Relaxed surfaces of Tl9SbTe6 (I4)

Miller indices refer to the conventional cell with roughly a = 8.9 Å, c = 13.5 Å. A slab's termination, or an adsorbate's site, needn't be the most stable one. Unless it was free, the lattice is the bulk crystal's, which may come from another functional.

A (001) slab (2 Sb, 12 Te and 18 Tl atoms), relaxed in r2SCAN+rVV10 with the first 10 atoms held:
32
Lattice="8.8429 0 0 0 8.8429 0 0 0 27.2835" pbc="T T F"
Tl 5.73 1.293 12.367
Tl 1.293 3.113 12.367
Tl 7.55 5.73 12.367
Tl 3.113 7.55 12.367
Te 0 0 13.49
Te 4.421 4.421 13.794
Tl 3.084 1.238 14.758
Tl 7.605 3.084 14.758
Tl 1.238 5.759 14.758
Tl 5.759 7.605 14.758
Te 0 0 7.29
Tl 5.814 1.143 8.086
Tl 1.143 3.029 8.086
Tl 7.7 5.814 8.086
Tl 3.029 7.7 8.086
Sb 0 0 10.176
Te 2.846 1.346 10.232
Te 7.496 2.846 10.232
Te 1.346 5.997 10.232
Te 5.997 7.496 10.232
Tl 4.421 4.421 10.515
Tl 0 0 16.804
Te 5.781 1.586 16.886
Te 1.586 3.062 16.886
Sb 4.421 4.421 16.932
Te 7.257 5.781 16.886
Te 3.062 7.257 16.886
Tl 3.307 1.414 19.057
Tl 7.429 3.307 19.057
Tl 1.414 5.536 19.057
Tl 5.536 7.429 19.057
Te 4.421 4.421 19.872

A (110) slab (2 Sb, 12 Te and 18 Tl atoms), relaxed in r2SCAN+rVV10:
32
Lattice="9.0871 0 0 -0.4817 9.0743 0 0 0 27.0462" pbc="T T F"
Tl 8.281 2.388 7.524
Tl 2.023 8.226 7.578
Te 7.858 8.201 7.598
Te 1.974 1.972 9.212
Tl 8.287 5.369 9.176
Tl 5.005 8.39 9.175
Tl 4.3 4.494 10.226
Sb 8.553 9.053 10.263
Te 6.846 2.01 10.411
Te 1.845 6.74 10.432
Te 6.548 6.772 11.453
Tl 3.588 0.731 11.726
Tl 0.711 3.575 11.737
Te 3.633 3.699 13.368
Tl 6.768 4.004 13.536
Tl 0.182 6.641 13.51
Tl 3.784 6.856 13.472
Tl 6.744 0.395 13.574
Te 0.802 0.713 13.678
Tl 3.763 0.916 15.32
Tl 0.77 3.638 15.309
Te 6.493 6.714 15.593
Te 6.757 2.338 16.614
Te 2.177 6.668 16.635
Tl 0.043 0.005 16.821
Sb 4.321 4.59 16.783
Te 2.438 2.462 17.834
Tl 7.986 5.051 17.87
Tl 4.796 8.169 17.872
Te 5.135 5.329 19.448
Tl 5.282 2.081 19.468
Tl 1.875 5.215 19.522

A (001) slab (4 Sb, 24 Te and 36 Tl atoms), relaxed in r2SCAN+rVV10 with the first 20 atoms held:
64
Lattice="8.8429 0 0 0 17.6859 0 0 0 27.5874" pbc="T T F"
Tl 3.129 1.308 12.67
Tl 7.535 3.129 12.67
Tl 1.308 5.714 12.67
Tl 5.714 7.535 12.67
Tl 3.129 10.151 12.67
Tl 7.535 11.972 12.67
Tl 1.308 14.557 12.67
Tl 5.714 16.378 12.67
Te 4.421 4.421 13.794
Te 4.421 13.264 13.794
Te 0 0 14.097
Te 0 8.843 14.097
Tl 5.659 1.337 15.062
Tl 1.337 3.184 15.062
Tl 7.506 5.659 15.062
Tl 3.184 7.506 15.062
Tl 5.659 10.18 15.062
Tl 1.337 12.027 15.062
Tl 7.506 14.502 15.062
Tl 3.184 16.349 15.062
Te 0 0 7.468
Te 4.408 4.411 7.6
Te 4.435 13.275 7.6
Tl 2.963 1.105 8.239
Tl 5.88 16.581 8.239
Tl 7.699 2.961 8.267
Tl 1.144 14.725 8.267
Tl 1.433 5.567 8.413
Tl 7.41 12.119 8.413
Tl 5.515 7.38 8.457
Tl 3.328 10.306 8.457
Tl 0 8.843 9.832
Sb 4.459 4.289 10.395
Sb 4.384 13.397 10.395
Tl 0 0 10.599
Te 5.782 1.602 10.585
Te 1.615 3.081 10.563
Te 3.013 7.344 10.644
Te 5.83 10.342 10.644
Te 7.228 14.605 10.563
Te 3.061 16.084 10.585
Te 7.329 5.832 10.658
Te 1.514 11.854 10.658
Sb 0 8.843 16.89
Sb 0 0 17.024
Tl 4.384 4.34 17.016
Tl 4.459 13.346 17.016
Te 2.834 1.329 17.198
Te 7.475 2.844 17.205
Te 1.308 6.027 17.241
Te 7.535 11.659 17.241
Te 1.368 14.842 17.205
Te 6.009 16.357 17.198
Te 6.032 7.494 17.305
Te 2.811 10.192 17.305
Tl 7.663 5.415 19.183
Tl 3.29 7.524 19.16
Tl 5.553 10.162 19.16
Tl 1.18 12.271 19.183
Tl 5.918 1.052 19.445
Tl 2.925 16.634 19.445
Tl 1.148 2.81 19.455
Tl 7.695 14.876 19.455
Te 0 0 20.336

A (101) slab (2 Sb, 12 Te and 18 Tl atoms), relaxed in r2SCAN+rVV10 with the first 13 atoms held:
32
Lattice="8.8429 0 0 -4.4215 7.9389 0 0 0 29.3146" pbc="T T F"
Te 5.993 4.802 12.117
Tl 7.506 2.026 12.488
Te 4.421 0.283 12.81
Tl 3.113 6.569 13.258
Te 1.33 3.955 13.379
Tl 1.337 0.648 14.545
Tl 4.421 3.053 14.667
Tl -1.293 5.555 14.77
Te 7.513 2.204 15.991
Tl 1.238 7.558 16.078
Te 4.421 6.012 16.651
Tl 1.293 4.098 16.943
Te 2.849 1.358 17.253
Tl 1.177 5.252 7.32
Te -1.211 7.094 8.62
Tl 5.783 4.472 8.827
Te -0.03 3.023 9.314
Tl 5.593 1.079 9.755
Te 2.823 6.329 9.905
Sb 0.02 5.512 10.824
Tl 3.102 3.151 10.871
Tl 1.308 0.07 11.01
Sb 0.066 0.502 18.204
Tl -1.248 6.094 18.249
Tl 5.915 2.994 18.66
Tl 3.326 5.091 19.648
Te 1.572 7.745 19.558
Te 0.051 3.34 20.137
Tl 3.011 1.747 20.518
Te -3.077 6.963 20.742
Tl -0.099 6.014 21.829
Tl 7.821 0.952 21.982

A (130) slab (4 Sb, 24 Te and 36 Tl atoms), relaxed in r2SCAN+rVV10:
64
Lattice="13.1874 0 0 6.5937 13.9819 0 0 0 29.6753" pbc="T T F"
Tl 10.955 5.548 7.552
Tl 15.612 5.575 7.633
Te 13.242 7.713 8.432
Te 13.267 3.485 8.542
Tl 4.451 0.004 10.267
Tl 15.504 13.932 10.358
Sb 13.157 5.625 10.493
Tl 6.604 5.449 10.594
Tl 15.346 8.846 10.595
Tl 11.188 8.92 10.615
Te 3.305 5.697 10.698
Te 10.188 5.673 10.68
Tl 11.067 2.511 10.807
Tl 2.333 2.613 10.76
Te 6.668 2.227 11.003
Te 13.245 11.833 11.316
Te 13.291 3.271 12.949
Te 13.27 8.054 13.029
Tl 8.873 8.138 13.12
Tl 4.479 8.161 13.055
Tl 8.698 3.249 13.284
Tl 4.639 3.313 13.266
Te 3.595 0.022 13.43
Te 9.9 0.039 13.448
Tl 6.615 13.878 13.355
Sb 13.14 13.869 13.426
Tl 11.109 10.691 13.648
Tl 15.458 10.811 13.574
Te 6.661 6.015 13.86
Tl 15.282 5.749 13.955
Tl 11.283 5.765 14.046
Te 6.681 10.447 13.999
Tl 11.283 2.625 15.629
Tl 2.095 2.64 15.72
Te 13.274 11.924 15.676
Te 6.661 2.375 15.815
Tl 17.703 11.68 16.027
Tl 8.865 11.56 16.101
Te 9.9 8.35 16.227
Te 16.782 8.368 16.246
Sb 6.547 8.503 16.249
Tl 13.208 8.493 16.321
Tl 4.639 5.076 16.41
Tl 8.698 5.14 16.392
Tl 4.479 0.228 16.62
Tl 8.873 0.251 16.556
Te 13.27 0.335 16.647
Te 13.291 5.118 16.726
Te 6.651 10.538 18.359
Te 6.668 6.163 18.672
Tl 15.52 5.776 18.916
Tl 11.067 5.878 18.868
Te 3.305 2.692 18.977
Te 10.188 2.717 18.995
Tl 6.604 2.94 19.081
Tl 8.753 13.525 19.08
Tl 17.782 13.451 19.061
Sb 13.157 2.764 19.182
Tl 8.91 8.439 19.317
Tl 4.451 8.385 19.409
Te 13.267 4.904 21.133
Te 13.242 0.676 21.243
Tl 2.425 2.814 22.042
Tl 10.955 2.841 22.124

A (100) slab (3 Sb, 18 Te and 27 Tl atoms), relaxed in r2SCAN+rVV10:
48
Lattice="8.8429 0 0 0 13.1874 0 0 0 29.6102" pbc="T T F"
Tl 5.459 10.956 7.411
Te 3.134 0.073 7.546
Tl 5.41 2.469 7.548
Te 7.098 0.077 8.951
Tl 1.262 11.178 9.15
Tl 1.369 2.199 9.208
Sb 4.374 13.115 10.192
Te 4.312 10.192 10.331
Te 4.294 3.339 10.408
Tl 4.533 6.571 10.531
Tl 7.317 2.198 11.46
Tl 7.426 11.198 11.545
Te 1.402 0.064 11.672
Tl 1.115 4.46 11.816
Tl 1.12 8.89 11.856
Te 7.511 6.665 11.957
Te 5.798 0.075 13.292
Tl 3.196 2.081 13.404
Te 2.845 6.67 13.413
Tl 3.154 11.273 13.494
Tl 5.753 4.522 13.595
Tl 5.797 8.813 13.595
Tl 0 0.079 14.805
Te 0 3.589 14.805
Sb 0 6.588 14.805
Te 0 9.842 14.805
Tl 3.09 4.522 16.015
Tl 3.046 8.813 16.015
Tl 5.689 11.273 16.116
Tl 5.647 2.081 16.206
Te 5.998 6.67 16.197
Te 3.045 0.075 16.318
Te 1.332 6.665 17.653
Tl 7.728 4.46 17.794
Tl 7.722 8.89 17.754
Te 7.441 0.064 17.939
Tl 1.417 11.198 18.065
Tl 1.525 2.198 18.15
Tl 4.31 6.571 19.08
Te 4.549 3.339 19.202
Te 4.531 10.192 19.279
Sb 4.469 13.115 19.419
Tl 7.474 2.199 20.402
Tl 7.581 11.178 20.46
Te 1.745 0.077 20.66
Te 5.709 0.073 22.064
Tl 3.433 2.469 22.062
Tl 3.384 10.956 22.199

A (103) slab (3 Sb, 18 Te and 27 Tl atoms), relaxed in r2SCAN+rVV10 with the first 25 atoms held:
48
Lattice="8.8429 0 0 -4.4215 14.8129 0 0 0 28.8381" pbc="T T F"
Te 4.421 0.583 11.69
Te 5.751 7.313 11.765
Tl 1.308 11.959 11.804
Tl 1.238 2.209 11.958
Tl 0 5.891 12.435
Tl -1.308 9.643 12.955
Tl 3.184 14.628 13.149
Te 3.092 4.498 13.164
Te 4.421 11.301 13.386
Te 7.271 3.137 13.841
Tl 3.129 8.013 13.766
Tl -1.337 12.974 13.971
Sb 4.421 1.889 14.317
Tl 5.714 5.67 14.93
Te 1.572 0.756 15.024
Tl 1.337 10.757 15.073
Te 0 7.477 15.626
Tl 1.308 4.04 15.74
Te 1.33 14.207 15.701
Tl 5.659 9.104 15.894
Tl 4.421 12.785 16.371
Tl 7.535 1.725 16.891
Tl 3.184 6.709 17.085
Te -1.33 11.392 17.1
Te 4.421 3.382 17.322
Tl -3.356 11.502 7.15
Te 4.405 8.545 7.816
Tl 1.379 9.924 8.101
Tl -1.39 7.877 9.124
Te 3.137 12.396 9.229
Tl 3.289 6.235 9.947
Te -1.63 11.076 9.88
Sb 4.443 9.965 10.339
Tl 5.56 3.634 11.124
Te 1.49 8.631 11.131
Tl -3.202 13.544 11.082
Tl 3.298 0.389 17.746
Tl -1.121 5.239 17.798
Te 2.802 10.116 17.823
Sb 0.075 8.905 18.41
Te 5.941 7.59 19.023
Tl 1.053 12.599 18.963
Te 1.374 6.34 19.703
Tl -3.001 10.798 19.804
Tl 4.339 4.878 20.111
Tl 3.013 8.858 20.862
Te -0.011 10.244 21.061
Tl -1.071 7.293 21.687

A (310) slab (4 Sb, 24 Te and 36 Tl atoms), relaxed in r2SCAN+rVV10:
64
Lattice="13.1874 0 0 -6.5937 13.9819 0 0 0 29.0366" pbc="T T F"
Te 6.643 0.179 7.329
Tl -2.236 11.893 7.95
Tl 2.431 11.971 8
Tl 8.87 2.332 8.383
Tl 4.473 2.427 8.372
Te 0.084 10.876 9.929
Te 0.063 5.881 10.091
Sb -0.043 13.885 10.185
Te -2.999 13.943 10.333
Tl 6.597 13.892 10.34
Te 3.298 13.958 10.358
Te 6.666 3.192 10.606
Tl 10.997 3.564 10.714
Tl 2.381 3.654 10.766
Tl 2.261 8.047 11.031
Tl -2.07 8.142 10.965
Tl 2.239 11.503 12.328
Tl -2.012 11.448 12.445
Te 0.093 2.35 12.61
Te 6.666 11.55 12.583
Tl 8.672 2.049 12.835
Tl 4.682 2.13 12.901
Sb -0.041 5.638 12.984
Tl 6.608 5.664 12.956
Te 3.294 5.629 13.137
Te 10.193 5.634 13.112
Te 0.068 8.653 13.395
Tl 4.561 9.236 13.4
Tl 8.795 9.254 13.46
Te 0.102 13.417 13.721
Tl -4.473 13.669 13.811
Tl 4.641 13.728 13.77
Tl 2.121 3.109 15.225
Tl 11.234 3.05 15.266
Te 6.696 3.361 15.316
Tl -2.033 7.542 15.636
Tl 2.201 7.525 15.577
Te 6.662 8.125 15.641
Te -3.299 11.149 15.9
Te 3.599 11.144 15.924
Tl 4.682 0.667 16.136
Tl 0.015 11.114 16.08
Sb 6.552 11.141 16.052
Tl 8.672 0.747 16.202
Te 0.093 0.446 16.426
Te 0.073 5.228 16.453
Tl 4.582 5.33 16.592
Tl 8.833 5.275 16.709
Tl 8.854 8.731 18.005
Tl 4.523 8.636 18.071
Tl -4.212 13.125 18.271
Tl 4.403 13.214 18.323
Te 0.072 13.587 18.431
Te 3.594 2.835 18.704
Te 9.891 2.82 18.679
Tl 0.003 2.887 18.696
Sb 6.551 2.893 18.851
Te 6.656 10.897 18.946
Te 6.678 5.903 19.108
Tl 4.473 0.37 20.665
Tl 8.87 0.464 20.653
Tl 9.024 4.808 21.037
Tl 4.358 4.885 21.087
Te 6.643 2.618 21.708

A (211) slab (3 Sb, 18 Te and 27 Tl atoms), relaxed in r2SCAN+rVV10 with the first 21 atoms held:
48
Lattice="9.0871 0 0 -3.8209 14.979 0 0 0 28.1336" pbc="T T F"
Tl 5.904 11.156 11.864
Tl 0.034 0.029 12.197
Tl -0.085 7.398 12.219
Tl 5.483 7.637 12.263
Tl -0.575 3.971 12.591
Tl -0.078 13.738 13.03
Te 2.619 2.257 13.22
Te -0.2 10.381 13.323
Tl 2.951 10.072 13.358
Te 2.809 6.57 14.019
Sb 4.748 4.092 14.063
Te 6.875 1.775 14.182
Tl 2.903 13.302 14.776
Te -3.024 12.943 14.877
Te 7.183 6.19 15.027
Tl 6.001 9.544 15.131
Tl 1.12 4.423 15.652
Tl 4.218 0.665 16.007
Tl 0.516 8.275 15.985
Tl 0.698 0.904 16.051
Tl -0.093 12.217 16.379
Te 1.267 11.277 7.39
Tl -1.968 11.566 7.496
Tl 0.927 8.052 7.727
Tl 1.334 14.208 8.758
Tl 4.085 11.009 8.959
Te -1.671 8.964 9.468
Sb 0.458 10.782 10.191
Te -1.478 13.341 10.183
Te 2.637 8.559 10.411
Tl 2.45 5.108 11.075
Te 5.6 4.638 11.235
Te 2.923 12.975 11.324
Tl 5.193 1.423 11.396
Tl 4.559 6.794 16.814
Te 3.081 10.446 17.039
Tl 7.162 3.35 17.069
Te 3.981 3.612 17.249
Te 3.137 14.866 17.875
Sb 5.254 12.264 17.958
Te -1.81 10.04 18.092
Te -1.476 14.448 18.767
Tl 1.737 12.392 19.328
Tl 4.532 9.002 19.562
Tl 4.657 1.471 19.659
Tl 8.814 0.264 20.469
Tl -1.288 11.913 20.766
Te 4.574 11.995 20.817

A (121) slab (3 Sb, 18 Te and 27 Tl atoms), relaxed in r2SCAN+rVV10 with the first 27 atoms held:
48
Lattice="9.0871 0 0 3.8209 14.979 0 0 0 29.7044" pbc="T T F"
Tl 3.246 12.083 11.933
Te 11.004 8.789 12.03
Tl 2.47 0.794 12.274
Te 8.405 0.618 12.531
Te 2.091 4.06 13.019
Tl 4.336 6.704 12.988
Te 6.63 9.307 12.975
Te 9.402 12.749 13.463
Tl 6.242 12.592 13.801
Te 6.922 4.476 14.011
Tl 5.422 1.22 14.07
Tl 9.822 6.526 14.507
Tl 3.736 10.132 14.776
Sb 9.051 2.642 14.854
Tl 9.303 9.943 14.928
Tl 12.348 13.633 15.269
Tl 3.728 3.837 15.721
Te 2.399 0.543 15.818
Tl 6.772 7.527 16.062
Te 3.621 7.352 16.319
Te 7.111 1.061 16.763
Te 6.394 10.794 16.807
Tl 8.639 13.437 16.776
Te 9.884 4.503 17.251
Tl 6.724 4.346 17.589
Te 11.225 11.209 17.799
Tl 9.725 7.953 17.858
Tl 7.906 11.922 7.46
Te 7.905 8.958 8.774
Tl 11.145 8.972 8.795
Te 10.679 12.194 9.197
Tl 5.101 9.773 10.182
Te 6.474 12.776 10.235
Tl 9.345 14.667 10.784
Sb 8.623 10.874 10.908
Tl 8.456 3.607 11.269
Tl 8.318 7.067 11.406
Tl 0.811 1.511 18.443
Tl 4.79 13.119 18.354
Sb 4.269 9.453 18.684
Tl 3.794 5.511 18.98
Te 6.754 7.183 19.629
Tl 7.873 10.254 19.633
Tl 9.214 5.351 20.459
Te 2.275 7.835 20.622
Te 5.071 11.13 20.981
Tl 10.92 11.029 21.053
Tl 5.132 8.14 22.237

A (301) slab (4 Sb, 24 Te and 36 Tl atoms), relaxed in r2SCAN+rVV10 with the first 37 atoms held:
64
Lattice="8.8429 0 0 -4.4215 20.2692 0 0 0 30.0918" pbc="T T F"
Tl 5.659 4.756 11.879
Te 1.572 13.622 12.062
Tl 0 0.045 12.196
Te 2.849 6.802 12.344
Tl -1.308 15.682 12.485
Tl 5.73 8.847 12.838
Te 0 3.523 12.973
Tl 1.337 18.029 12.953
Tl 3.084 11.169 13.414
Te 5.751 13.29 13.546
Sb 0 6.386 13.613
Te -1.33 20.004 13.737
Tl 5.714 1.845 13.939
Te 0 9.661 14.345
Tl 3.129 15.285 14.262
Tl 3.184 4.173 14.489
Tl -3.184 17.626 14.755
Te 5.993 6.222 14.939
Tl 0 12.915 15.073
Te 2.849 19.672 15.22
Tl 3.113 8.283 15.362
Tl 1.308 1.448 15.715
Tl 5.759 10.629 15.83
Te 0 16.393 15.85
Tl 7.506 3.77 16.291
Te 1.33 5.891 16.422
Sb 0 19.256 16.49
Te 3.092 12.604 16.614
Tl -3.129 14.715 16.815
Tl -1.293 7.886 17.138
Te 4.421 2.262 17.222
Tl 3.184 17.043 17.365
Tl 1.238 10.227 17.632
Te -2.849 19.092 17.816
Tl 4.421 5.516 17.949
Te -1.572 12.273 18.097
Tl 7.535 0.884 18.239
Tl 5.592 12.35 7.423
Te 3.234 14.541 8.012
Tl -3.35 16.866 8.565
Tl 1.385 12.146 9.125
Te -1.626 14.278 9.447
Tl 1.419 16.18 10.026
Te 4.413 10.961 10.103
Tl 1.137 4.98 10.312
Sb 4.487 13.804 10.622
Te -1.256 7.079 10.922
Tl 1.169 9.246 11.225
Tl -1.299 11.644 11.49
Te 4.368 17.162 11.565
Te 4.441 8.958 18.761
Tl 1.439 14.268 18.752
Tl -1.119 16.604 18.982
Te 1.315 18.778 19.342
Sb 4.368 11.779 19.465
Tl 3.335 0.735 19.779
Te 4.484 15.206 20.06
Tl -1.302 9.734 20.168
Tl 4.367 18.269 20.661
Te 1.646 11.677 20.757
Tl -1.43 13.763 21.002
Tl 3.3 9.118 21.796
Te 5.632 11.361 22.149
Tl 3.35 13.659 22.659

A (114) slab (4 Sb, 24 Te and 36 Tl atoms), relaxed in r2SCAN+rVV10 with the first 36 atoms held:
64
Lattice="12.5058 0 0 6.2529 14.1376 0 0 0 29.8097" pbc="T T F"
Tl 15.621 13.838 11.807
Te 11.431 9.105 11.925
Te 7.328 8.801 12.085
Tl 3.056 4.054 12.216
Tl 11.2 2.505 13.033
Te 3.298 7.138 12.962
Tl 9.39 11.561 13.008
Tl 7.559 2.381 13.098
Sb 6.253 6.127 13.349
Tl 12.506 6.172 13.434
Te 12.506 13.224 13.401
Te 6.253 13.365 13.67
Tl 3.197 0.833 13.915
Tl 4.966 9.925 13.871
Tl 13.793 9.944 13.861
Te 9.208 5.237 13.965
Tl 9.369 8.307 14.724
Te 5.178 3.574 14.842
Te 13.581 3.27 15.001
Tl 15.562 12.66 15.132
Te 9.551 1.607 15.878
Tl 3.137 6.03 15.924
Tl 11.2 11.112 15.949
Tl 7.559 10.988 16.014
Sb 12.506 0.596 16.265
Te 6.253 7.692 16.318
Tl 6.253 0.641 16.351
Te 12.506 7.834 16.586
Tl 7.54 4.413 16.777
Tl 11.219 4.393 16.787
Tl 15.702 9.439 16.831
Te 9.208 13.843 16.881
Tl 3.116 2.776 17.64
Te 17.684 12.18 17.758
Te 13.581 11.877 17.918
Tl 9.309 7.129 18.049
Tl 11.291 13.197 7.221
Te 12.574 10.312 7.893
Tl 15.475 11.773 8.081
Te 7.398 0.133 9.186
Tl 9.571 9.566 9.294
Te 9.667 12.691 10.019
Tl 13.889 8.181 10.088
Tl 4.94 7.869 10.17
Sb 12.511 11.8 10.391
Te 6.189 4.773 10.849
Tl 9.151 6.375 10.916
Tl 5.04 1.215 11.033
Te 15.582 10.776 11.133
Tl 13.797 5.684 18.833
Te 9.469 10.215 18.756
Tl 9.681 0.492 18.918
Tl 6.197 9.207 19.127
Te 12.589 2.186 19.196
Sb 12.551 9.289 19.342
Tl 7.543 13.291 19.676
Tl 11.117 12.866 19.772
Tl 10.109 3.921 19.944
Te 15.391 8.389 19.883
Tl 15.363 11.525 20.627
Te 11.402 6.702 20.741
Tl 9.583 9.221 21.809
Te 12.417 10.733 21.961
Tl 13.743 7.896 22.665

A (213) slab (4 Sb, 24 Te and 36 Tl atoms), relaxed in r2SCAN+rVV10 with the first 38 atoms held:
64
Lattice="9.0871 0 0 4.3027 19.2996 0 0 0 30.9591" pbc="T T F"
Te 11.486 17.698 12.709
Te 7.111 18.761 12.888
Tl 8.512 12.518 13.003
Tl 10.303 6.085 13.08
Tl 7.254 7.927 13.258
Tl 9.002 1.387 13.355
Sb 4.748 11.097 13.404
Te 5.582 14.131 13.428
Tl 5.483 1.389 13.598
Te 4.102 8.02 13.554
Tl 11.508 14.3 13.76
Tl 8.527 16.097 13.853
Tl 10.207 9.601 14.035
Te 2.573 3.391 14.094
Te 7.404 4.427 14.382
Tl 4.818 17.159 14.939
Te 7.183 10.554 15.649
Te 2.809 11.616 15.828
Tl 4.209 5.374 15.943
Tl 10.303 18.241 16.02
Tl 2.951 0.783 16.198
Sb 9.533 3.952 16.344
Tl 9.002 13.542 16.295
Te 10.366 6.987 16.368
Te 8.887 0.876 16.494
Tl 5.483 13.544 16.538
Tl 7.205 7.155 16.7
Tl 4.224 8.953 16.793
Tl 5.904 2.457 16.975
Te 11.66 15.546 17.034
Te 7.404 16.582 17.322
Tl 9.603 10.015 17.879
Te 2.881 3.41 18.589
Te 7.593 4.472 18.768
Tl 4.209 17.529 18.883
Tl 2.951 12.938 19.138
Sb 9.533 16.108 19.284
Te 10.366 19.142 19.308
Tl 5.176 1.002 7.326
Tl 8.347 15.906 7.617
Te 11.091 17.622 8.219
Te 6.957 18.705 8.532
Tl 8.501 0.171 10.175
Tl 5.468 13.198 10.226
Te 5.659 1.878 10.45
Tl 11.615 15.241 10.408
Sb 9.192 18.299 10.387
Tl 3.991 8.941 10.451
Te 8.479 15.016 10.7
Tl 2.462 1.971 10.801
Tl 5.67 16.666 10.961
Te 6.752 10.484 11.255
Te 2.62 11.643 11.526
Tl 10.423 6.049 19.473
Te 8.887 13.085 19.502
Tl 7.237 19.133 19.509
Tl 9.193 1.873 19.639
Tl 6.034 14.635 19.76
Tl 5.316 2.916 20.571
Te 11.987 15.582 21.475
Te 7.625 16.627 21.754
Tl 4.799 18.004 22.167
Tl 10.333 18.248 22.401
Tl 9.42 14.016 22.57
